Relaxed point defects in PrWN3 (R3c)

Each is one defect in a periodic cell, named by the atoms that it adds and removes. Nearby atoms may have rearranged, and its site needn't be the most stable one. Unless it was free, the lattice is the bulk crystal's, which may come from another functional.

One interstitial H atom (HN36Pr12W12, charge +1), loosely relaxed in r2SCAN:
61
Lattice="2.8315 1.6348 -9.2109 -2.8315 8.1738 -4.6054 5.663 6.539 4.6054" pbc="T T T"
N 1.204 10.929 -11.301
N 0.312 8.158 -11.234
W -0.021 9.841 -10.384
Pr 0.01 6.572 -9.172
Pr 2.833 11.472 -9.181
N 1.591 9.269 -8.982
N 2.541 6.542 -8.928
N -1.23 8.705 -8.915
N 4.443 8.723 -8.93
N 4.385 14.129 -8.942
N 1.685 3.738 -8.801
H 2.294 3.312 -8.083
W 2.827 8.218 -8.073
W 5.654 13.083 -8.037
Pr 0.004 9.809 -6.886
Pr 5.629 9.79 -6.874
Pr 2.862 5.056 -6.776
N 1.274 7.606 -6.669
N 0.325 4.884 -6.613
N 4.1 7.144 -6.601
N 3.111 9.812 -6.641
N 6.888 11.938 -6.562
N 1.225 11.995 -6.613
N 4.081 12.524 -6.629
W 0.012 6.536 -5.766
W 2.8 11.478 -5.753
W 5.659 6.568 -5.749
Pr -0.003 3.284 -4.556
Pr 2.767 8.19 -4.584
N 1.573 5.977 -4.365
N 4.476 10.889 -4.376
N 2.517 3.252 -4.328
N 4.402 5.439 -4.322
N -1.262 5.457 -4.298
N -0.272 8.177 -4.335
N 5.324 8.155 -4.309
N 1.624 10.354 -4.27
N 2.515 13.064 -4.327
W 2.823 4.912 -3.455
W -0.023 9.853 -3.463
W 5.515 9.761 -3.368
Pr -0.016 6.55 -2.276
Pr 2.786 11.466 -2.273
Pr 5.662 6.521 -2.246
N 0.323 1.621 -2.043
N 1.235 4.368 -2.046
N 3.131 6.557 -2.043
N 1.233 8.726 -1.985
N 6.87 8.68 -1.979
N 4.079 9.307 -2.043
N 0.272 11.439 -2.027
N 4.092 13.591 -2.027
W 0.007 3.275 -1.142
W 2.79 8.181 -1.132
Pr 2.903 14.573 -0.057
Pr 2.833 4.928 0.025
N 1.598 2.732 0.221
N 4.417 7.617 0.239
N 2.527 9.783 0.305
W 5.671 6.576 1.139
N 4.107 5.979 2.585

One interstitial H atom (HN36Pr12W12, charge -1), loosely relaxed in r2SCAN:
61
Lattice="2.8315 1.6348 -9.2109 -2.8315 8.1738 -4.6054 5.663 6.539 4.6054" pbc="T T T"
Pr 0.019 9.821 -13.779
N 1.243 10.935 -11.352
N 0.264 8.209 -11.324
W -0.009 9.797 -10.335
Pr 2.788 11.38 -9.283
Pr 0.014 6.582 -9.175
N -1.293 8.741 -9.061
N 1.592 9.19 -9.067
N 4.51 14.168 -9.054
N 1.593 3.833 -9.021
N 2.605 6.491 -8.912
N 4.441 8.735 -8.791
W 5.723 13.097 -8.085
W 2.793 8.164 -8.032
H 3.229 12.862 -7.485
Pr 2.786 4.865 -6.87
Pr -0.066 9.751 -6.9
Pr 5.67 9.851 -6.859
N 3.919 12.596 -6.753
N 0.219 4.926 -6.705
N 1.239 7.651 -6.717
N 3.106 9.741 -6.578
N 6.866 12.108 -6.61
N 4.037 6.986 -6.527
N 1.184 11.883 -6.519
W 0.01 6.539 -5.743
W 5.664 6.559 -5.715
W 2.703 11.328 -5.643
Pr 0.068 3.275 -4.527
N 1.675 5.932 -4.498
Pr 2.83 8.167 -4.537
N 4.483 10.949 -4.467
N -1.206 5.457 -4.386
N 2.647 3.227 -4.297
N -0.229 8.139 -4.317
N 5.413 8.152 -4.326
N 2.529 13.052 -4.299
N 1.676 10.337 -4.195
N 4.555 5.413 -4.125
W 5.701 9.841 -3.47
W 2.858 4.932 -3.407
W -0.05 9.814 -3.421
Pr -0.006 6.51 -2.268
N 1.205 4.374 -2.153
N 4.016 9.225 -2.178
Pr 2.855 11.484 -2.22
N 0.239 1.659 -2.086
Pr 5.617 6.776 -2.126
N 3.102 6.474 -1.98
N 1.208 8.631 -1.969
N 6.921 8.915 -2.018
N 0.309 11.401 -2.01
N 4.085 13.754 -2.035
W -0.011 3.274 -1.144
W 2.825 8.227 -1.115
N 1.645 2.684 0.11
Pr 2.792 4.953 0.063
N 4.442 7.654 0.19
N 2.566 9.792 0.229
W 5.666 6.512 1.174
N 4.009 6.007 2.493
